Relaxed structures from a DFT study of an O vacancy near the interface of amorphous HfO2 on amorphous In3GaZn2O8

They can include metastable forms and reference structures, such as a clean host or a free molecule. Learned potentials proposed many of the starting structures, and made any amorphous part.

A periodic cell (Ga20Hf80In60O319Zn40), relaxed in HSE06:
519
Lattice="11 11 0 -11 11 0 0 0 26.6804" pbc="T T T"
O 4.341 5.781 0.329
In 1.719 9.242 0.266
O 4.336 16.783 0.325
In 1.707 20.24 0.279
O -5.959 11.035 0.533
O 5.032 11.037 0.536
O -7.526 8.291 0.715
O 3.479 8.289 0.719
Ga 0.835 4.074 0.754
Ga 0.822 15.079 0.76
O -0.488 5.396 0.916
O -0.502 16.393 0.939
In -1.351 1.814 0.964
In -1.361 12.83 0.966
O 0.409 7.787 1.116
Zn -5.926 12.895 1.103
Zn 5.061 12.895 1.109
O 0.402 18.783 1.128
O -3.972 5.317 1.428
Zn -4.096 7.405 1.418
Zn 6.899 7.403 1.429
O -3.965 16.312 1.449
O -3.567 9.678 1.466
O 7.422 9.671 1.471
O -2.141 7.363 1.563
O -2.149 18.357 1.559
In -1.391 9.407 1.795
In -1.4 20.384 1.826
O 0.601 2.585 1.911
O 0.693 10.22 1.894
In -9.097 11.939 1.922
In 1.901 11.948 1.919
O 0.59 13.588 1.916
O 0.69 21.213 1.916
O 1.939 5.064 1.973
In -6.156 9.525 1.957
In 4.849 9.527 1.962
O 1.935 16.069 1.972
In 3.661 6.528 2.11
In 3.655 17.531 2.103
In -2.104 5.282 2.347
Zn -3.785 11.422 2.304
Zn 7.213 11.422 2.287
Ga 0.734 6.463 2.398
O -7.446 13.165 2.414
O 3.551 13.164 2.432
Zn 5.934 15.143 2.446
In -2.107 16.295 2.398
Ga 0.727 17.462 2.418
O -1.773 11.421 2.494
O 9.23 11.407 2.495
O -4.566 13.288 2.542
O 6.444 13.297 2.51
Zn -5.065 15.136 2.454
O -1.827 3.221 2.773
O -5.625 7.633 2.751
O 5.375 7.634 2.76
O -1.836 14.224 2.813
O -7.897 10.414 2.93
O 3.103 10.418 2.919
Zn 3.021 3.818 3.282
O 2.114 7.369 3.263
Zn 3.015 14.827 3.277
O 2.119 18.367 3.268
O 4.6 16.047 3.445
O 4.601 5.043 3.451
O -5.233 10.709 3.543
O 5.763 10.723 3.544
O -0.506 5.981 3.654
In 1.518 9.261 3.692
O -0.508 16.994 3.682
In 1.518 20.254 3.715
Zn -6.78 11.864 3.815
Zn 4.199 11.853 3.842
O -0.753 9.114 3.888
O -0.758 20.096 3.926
In -0.01 3.382 4.001
Zn 7.766 13.443 3.968
Zn -3.251 13.45 4.015
In -0.012 14.368 4.024
O -3.103 5.648 4.235
O 0.614 1.312 4.329
O 0.626 12.303 4.333
O -3.095 16.636 4.296
In -1.086 11.128 4.542
In 9.925 11.114 4.55
In -5.237 6.6 4.651
In 5.768 6.594 4.667
In -1.773 7.402 4.673
O 1.842 3.993 4.77
O 1.839 15.014 4.765
In -1.765 18.383 4.789
O -3.731 8.116 4.856
O 7.268 8.118 4.861
O -3.009 11.693 4.983
O 8.001 11.697 4.955
In -4.385 9.95 5.326
In 6.616 9.953 5.319
O 3.442 12.33 5.494
O -7.552 12.369 5.454
O -1.195 3.722 5.649
O 3.818 6.921 5.672
O 1.826 9.314 5.741
O -3.901 14.095 5.747
O 7.07 14.115 5.675
O -1.169 14.736 5.691
O 3.828 17.923 5.679
O -9.195 9.261 5.766
Ga -2.91 4.676 5.85
Ga -2.905 15.672 5.926
In 2.597 5.276 6.22
In -9.498 12.187 6.238
In 2.595 16.288 6.208
O -4.689 5.53 6.335
O -6.303 9.738 6.301
O 4.716 9.725 6.312
In 1.506 12.12 6.262
O -4.707 16.513 6.356
Ga -7.669 8.477 6.517
Ga 3.333 8.482 6.512
O -1.098 7.926 6.551
O -0.382 11.036 6.555
O 10.658 11.007 6.564
O -1.108 18.834 6.674
Ga -6.765 11.453 6.845
Zn 5.498 14.614 6.84
Ga 4.237 11.422 6.897
Zn -5.495 14.606 6.883
Zn 0.309 9.177 6.986
In -3.394 12.409 7.04
In 7.605 12.451 6.965
Zn 0.275 20.13 7.018
O -3.601 10.335 7.206
O 7.397 10.394 7.2
O -5.465 12.584 7.408
O 5.541 12.595 7.383
O 3.819 4.26 7.493
O -2.205 5.34 7.46
O 1.019 5.532 7.487
O 3.82 15.263 7.472
O 1.027 16.571 7.506
O -2.23 16.272 7.579
In -0.436 4.004 7.667
In -0.392 14.991 7.674
O -8.29 11.353 7.842
O 0.835 2.281 7.925
O 2.724 11.3 7.909
O 0.839 13.252 7.927
Ga -1.847 7.074 7.953
O -1.923 2.327 8.063
Zn -4.628 17.1 8.148
Zn -4.572 6.057 8.152
O 2.82 8.118 8.248
O -1.954 13.327 8.172
Ga -1.699 17.987 8.234
O 2.833 19.125 8.275
In -0.693 11.569 8.597
In 10.313 11.606 8.568
O -3.451 7.584 8.754
O 7.489 7.574 8.751
O -4.675 15.077 8.818
O 6.352 15.077 8.764
O 0.5 9.767 8.868
O 0.523 20.731 8.939
Zn 1.48 6.734 8.987
Zn 1.564 17.695 8.982
In 6.996 9.636 9.058
In -3.982 9.732 9.136
O -0.592 7.023 9.306
In -8.302 9.907 9.412
Zn -5.611 12.335 9.432
Zn 5.41 12.323 9.393
Zn 2.126 12.932 9.369
Zn -8.889 13.007 9.375
In 4.302 4.491 9.533
In 2.631 9.796 9.525
In 4.341 15.448 9.504
O -6.165 10.396 9.624
O 4.994 10.399 9.573
O -3.788 11.904 9.63
In -2.974 3.377 9.744
O 9.006 10.105 9.686
O 7.272 12.307 9.724
In -2.875 14.648 9.68
O -0.953 4.238 9.792
O -5.66 6.371 9.816
O 5.263 6.411 9.833
O -1.925 9.998 9.774
O -0.799 15.334 9.791
O -7.021 13.49 9.895
O 3.985 13.459 9.888
Ga -0.607 19.866 10.231
O 2.657 5.669 10.261
Ga -0.478 8.806 10.276
O 2.744 16.658 10.258
O -0.581 1.193 10.526
O -0.567 12.194 10.54
O 0.651 18.392 10.632
O 1.312 8.033 10.729
O 2.317 11.447 10.748
O -8.672 11.485 10.726
Ga -1.184 5.902 10.786
Ga -0.974 17.068 10.757
In 7.03 7.064 10.939
In -3.934 7.06 10.956
In -7.069 7.123 11.142
In 3.796 7.181 11.146
O -4.549 9.009 11.11
O 1.64 2.987 11.186
O -2.973 5.255 11.159
O 6.642 9.092 11.155
In -2.502 11.622 11.215
In 8.485 11.605 11.238
O 1.651 13.951 11.193
O -2.882 16.328 11.155
O -1.883 18.743 11.262
O -1.844 7.66 11.362
O -7.712 9.02 11.464
O 3.57 9.145 11.549
Ga -5.997 10.104 11.548
Ga 5.161 10.132 11.539
In -0.394 3.025 11.588
O -2.541 13.741 11.611
In -0.402 14.042 11.565
O -2.484 2.712 11.773
Zn -10.222 11.383 11.839
Zn 0.762 11.399 11.876
In -7.454 12.948 11.933
In 3.567 12.912 11.926
O -0.08 20.629 11.999
O 4.032 4.075 12.133
In 2.03 4.799 12.118
O -0.18 9.696 12.126
O 4.046 15.04 12.137
In 2.039 15.768 12.095
O -0.124 5.233 12.178
O -5.634 11.863 12.213
O 5.437 11.881 12.231
O -0.137 16.168 12.219
O 5.436 6.75 12.539
O -5.526 6.704 12.564
In 1.349 19.212 12.664
In 1.33 8.324 12.8
Zn -2.936 15.241 12.85
Zn -2.958 4.213 12.908
O -3.007 10.692 12.966
O 8.136 10.707 13.034
O -0.17 1.504 13.147
In -1.86 8.826 13.104
O 2.643 17.574 13.121
In -1.836 19.796 13.076
O 2.614 6.602 13.18
O -0.206 12.551 13.163
Ga 4.997 5.102 13.268
Ga 4.977 16.065 13.295
O -5.9 9.814 13.579
O -8.408 12.008 13.555
O 2.602 11.991 13.554
O 5.216 9.86 13.68
O -4.582 15.094 13.778
O 6.398 15.065 13.819
O -0.287 18.458 13.802
O -0.295 7.49 13.873
O 1.225 3.932 13.956
Zn -5.126 8.05 13.974
Zn 5.899 8.054 13.971
O 1.269 14.929 13.976
O 7.763 7.77 14.109
O -3.261 7.83 14.154
Hf -4.675 11.374 14.173
Hf 6.364 11.422 14.224
Zn -7.703 10.353 14.328
Zn 3.382 10.366 14.335
O -1.817 4.623 14.422
Hf -0.028 5.583 14.384
O -1.806 15.56 14.408
Hf -0.032 16.551 14.365
O 2.204 19.732 14.617
Hf 1.174 2.032 14.687
O 2.242 8.766 14.668
Zn 9.772 11.728 14.669
Zn -1.214 11.757 14.722
Hf 1.197 13.036 14.683
O 4.338 5.302 15.004
O 4.323 16.304 15.021
O -5.776 12.913 15.072
O 5.209 12.919 15.106
Hf 3.148 6.994 15.35
Hf 3.125 18.012 15.346
O 0.487 10.946 15.385
O -10.526 10.95 15.39
O -2.947 11.452 15.359
O 8.07 11.459 15.397
O -0.579 2.447 15.648
Zn -2.703 6.726 15.572
Zn -2.709 17.726 15.574
O -6.106 7.975 15.662
O 4.909 7.976 15.665
O -0.543 13.44 15.684
O 1.494 5.915 15.826
Hf -5.162 14.889 15.752
Hf 5.822 14.898 15.79
O 1.482 16.919 15.811
O -5.175 10.721 16.123
O 5.866 10.767 16.194
O -8.539 13.375 16.224
O 2.465 13.367 16.237
O -0.998 16.947 16.242
O -0.987 5.956 16.264
O -7.904 10.715 16.281
O 3.123 10.718 16.29
Hf -1.754 3.874 16.438
O -4.03 5.444 16.386
O -3.507 13.804 16.383
O 7.48 13.808 16.405
Hf -1.744 14.868 16.434
O -4.035 16.442 16.379
Hf -9.649 9.735 16.674
Hf 1.373 9.741 16.671
Hf -6.662 12.207 16.82
Hf 4.343 12.207 16.859
O -3.358 7.925 17.081
O 7.639 7.934 17.073
Hf -5.186 8.925 17.195
Hf 5.813 8.933 17.203
O 2.497 7.83 17.272
Hf -3.207 11.923 17.3
Hf 7.786 11.919 17.326
O -6.32 14.378 17.319
O 2.482 18.833 17.256
O -0.197 8.295 17.384
O 4.658 14.389 17.351
O -0.211 19.286 17.382
O 0.137 4.109 17.594
Hf 0.654 6.422 17.648
O 0.143 15.125 17.597
Hf 0.644 17.411 17.636
O -1.525 10.69 17.657
O 9.469 10.686 17.675
Hf 2.014 3.315 17.907
Hf 2.023 14.318 17.911
O -2.361 4.66 18.225
O -1.755 13.082 18.241
O -2.36 15.66 18.217
O -1.751 2.08 18.253
Hf -1.954 8.815 18.341
O -5.055 12.26 18.291
O 5.947 12.271 18.336
Hf -3.918 17.02 18.346
Hf -3.91 6.026 18.354
O -5.694 7.386 18.425
O 5.309 7.391 18.431
Hf -1.962 19.81 18.352
O -6.499 9.892 18.517
O 4.497 9.898 18.529
O -3.778 10.031 18.501
O 7.221 10.023 18.528
O -9.718 10.674 18.471
O 1.29 10.683 18.471
O 2.185 5.179 18.71
O -7.633 12.887 18.665
O 3.364 12.89 18.687
O 2.184 16.19 18.707
O 0.903 2.136 19.126
O 0.897 13.146 19.123
Hf -0.514 0.569 19.233
Hf -0.511 11.574 19.224
O -5.021 15.801 19.316
O 5.983 15.811 19.326
Hf -0.944 3.682 19.437
Hf 3.622 8.15 19.392
Hf -7.374 8.15 19.394
Hf -5.756 13.987 19.43
Hf -0.942 14.686 19.433
O -0.306 5.881 19.507
O -2.644 7.196 19.505
Hf 5.245 13.999 19.456
O -0.309 16.887 19.507
O -2.655 18.188 19.501
O 1.511 7.727 19.753
O 1.515 18.732 19.755
O -0.978 9.501 19.993
Hf -5.101 10.697 20.019
Hf 5.896 10.697 20.037
O -0.981 20.493 20.004
Hf -8.5 11.682 20.082
Hf 2.499 11.682 20.095
O -4.172 13.43 20.496
O 6.828 13.451 20.525
Hf 1.537 5.786 20.636
Hf 1.535 16.793 20.634
O -1.161 1.949 20.709
O -2.277 4.504 20.738
O 3.632 6.56 20.654
O -8.278 9.724 20.742
O 2.718 9.721 20.744
O -6.481 12.035 20.712
O 4.517 12.038 20.733
O -1.164 12.952 20.701
O -2.28 15.504 20.733
O 3.633 17.564 20.658
O -5.928 9.032 20.899
O 5.07 9.031 20.91
O 0.495 3.998 21.033
O -10.356 11.193 21.002
O 0.64 11.196 21
O 0.491 15.003 21.032
Hf -1.691 6.346 21.142
O -6.686 14.686 21.146
Hf -1.694 17.347 21.141
Hf 0.71 9.084 21.192
O 4.301 14.693 21.157
Hf 0.714 20.083 21.194
O -3.676 10.628 21.373
O 7.322 10.638 21.39
O -8.691 12.929 21.712
O 2.303 12.932 21.721
O 0.114 6.987 21.882
O 0.112 17.991 21.882
Hf -3.515 14.482 21.984
Hf 7.491 14.497 22.009
Hf 0.328 2.152 22.079
O -2.944 7.613 22.106
Hf 0.321 13.157 22.077
O -2.951 18.614 22.1
Hf 4.399 5.491 22.226
Hf 4.393 16.497 22.235
O -4.588 5.216 22.394
O -4.582 16.208 22.388
O 2.265 5.64 22.535
O 2.259 16.645 22.536
Hf -7.092 9.146 22.596
Hf 3.907 9.144 22.602
Hf -2.784 9.528 22.666
Hf 8.219 9.526 22.668
Hf -6.841 13.15 22.651
Hf 4.157 13.153 22.659
O 1.968 8.567 22.823
O -0.769 9.411 22.797
O 1.97 19.569 22.824
O -0.766 20.407 22.803
O -2.141 5.36 23.081
O -6.786 11.042 23.118
O 4.21 11.041 23.126
O -2.132 16.374 23.077
O -2.105 2.619 23.287
O -6.2 7.379 23.27
O 4.801 7.374 23.271
O -4.803 13.357 23.251
O 6.195 13.364 23.269
O -2.11 13.625 23.274
O 4.043 4.05 23.635
O 4.037 15.055 23.641
O 0.602 0.684 23.723
O 0.6 11.688 23.72
O 0.427 3.254 23.817
Hf -3.728 6.591 23.804
Hf 1.357 6.87 23.823
O 0.421 14.257 23.817
Hf -3.728 17.586 23.8
Hf 1.35 17.874 23.825
O -2.379 10.92 24.248
O 7.293 8.645 24.267
O -3.713 8.652 24.265
O 8.623 10.913 24.256
Hf -1.28 4.218 24.556
O -7.787 12.828 24.562
O 3.211 12.832 24.566
Hf -1.285 15.225 24.552
Hf -0.481 10.258 24.689
Hf -3.461 12.712 24.674
Hf 7.541 12.705 24.681
Hf -0.479 21.253 24.695
O -7.241 9.211 24.842
O 3.755 9.209 24.849
O -0.06 5.918 24.906
O -4.859 11.204 24.947
O -0.059 16.916 24.919
O -5.236 5.816 25.005
O 5.764 5.81 25.005
O 2.818 6.313 25.044
O 6.143 11.196 24.951
O 2.816 17.316 25.041
O 0.595 8.515 25.239
O 0.598 19.513 25.246
Hf 1.173 1.91 25.258
Hf -6.868 11.123 25.267
Hf 4.133 11.125 25.269
Hf 1.166 12.914 25.258
O -2.962 3.514 25.487
O -2.575 6.256 25.482
O -2.966 14.518 25.478
O -2.578 17.242 25.483
Hf 3.859 4.346 25.604
Hf -6.504 7.403 25.589
Hf 4.498 7.4 25.593
Hf 3.844 15.346 25.607
Hf -3.694 9.904 26.075
Hf 7.312 9.894 26.076
O -0.143 0.579 26.196
O -0.403 3.126 26.21
O -1.693 9.16 26.215
O -0.152 11.585 26.191
O -0.411 14.133 26.211
O -1.691 20.155 26.223
O 2.167 3.521 26.276
Zn -4.242 4.691 26.308
O 2.157 14.521 26.284
Zn -4.226 15.705 26.319
Hf -0.965 7.12 26.361
O -5.722 14.2 26.404
O 5.264 14.2 26.406
Hf -0.973 18.112 26.375
O -8.62 11.29 26.507
O 2.375 11.296 26.502
O -4.954 8.319 26.555
O 6.052 8.31 26.553
O -3.042 11.977 26.632
O 7.96 11.968 26.637
